Relaxed structures from a DFT study of gaseous [TaF5]2; name: tantalum pentafluoride dimer

They can include metastable forms and fragments. An ion may have rearranged or come apart. Learned potentials proposed many of the starting structures.

The neutral form of (TaF5)2 (10 F and 2 Ta atoms, singlet), relaxed in ωB97X-D3(BJ):
12
pbc="F F F"
Ta 0.664 -1.192 1.008
F -0.668 -2.244 0.23
F 0.212 -1.629 2.737
F 0.774 -0.321 -0.889
F 1.802 0.205 1.497
F 2.025 -2.379 0.654
Ta -0.664 1.192 -1.008
F 0.669 2.241 -0.227
F -0.21 1.631 -2.736
F -0.777 0.318 0.888
F -1.804 -0.202 -1.5
F -2.023 2.381 -0.653

The cation of (TaF5)2 (10 F and 2 Ta atoms, charge +1, doublet), relaxed in ωB97X-D3(BJ):
12
pbc="F F F"
Ta 0.772 -1.051 1.085
F -0.803 -1.86 0.017
F 0.039 -1.673 2.62
F 0.957 -0.121 -0.769
F 2.009 0.107 1.743
F 1.831 -2.425 0.565
Ta -0.595 1.231 -0.999
F 0.541 2.57 -0.532
F -0.426 1.25 -2.802
F -0.559 0.541 0.959
F -1.566 -0.605 -1.148
F -2.197 2.037 -0.74

The anion of (TaF5)2 (10 F and 2 Ta atoms, charge -1, doublet), relaxed in ωB97X-D3(BJ):
12
pbc="F F F"
Ta -0.076 -1.628 0.291
F -1.745 -1.693 -0.586
F -0.795 -2.585 1.738
F 0.584 -0.334 -1.072
F 1.592 -1.549 1.169
F 0.526 -3.078 -0.737
Ta 0.082 1.745 -0.31
F 1.714 1.454 0.62
F 0.749 2.896 -1.716
F -0.588 0.109 1.119
F -1.583 1.296 -1.111
F -0.46 3.367 0.597
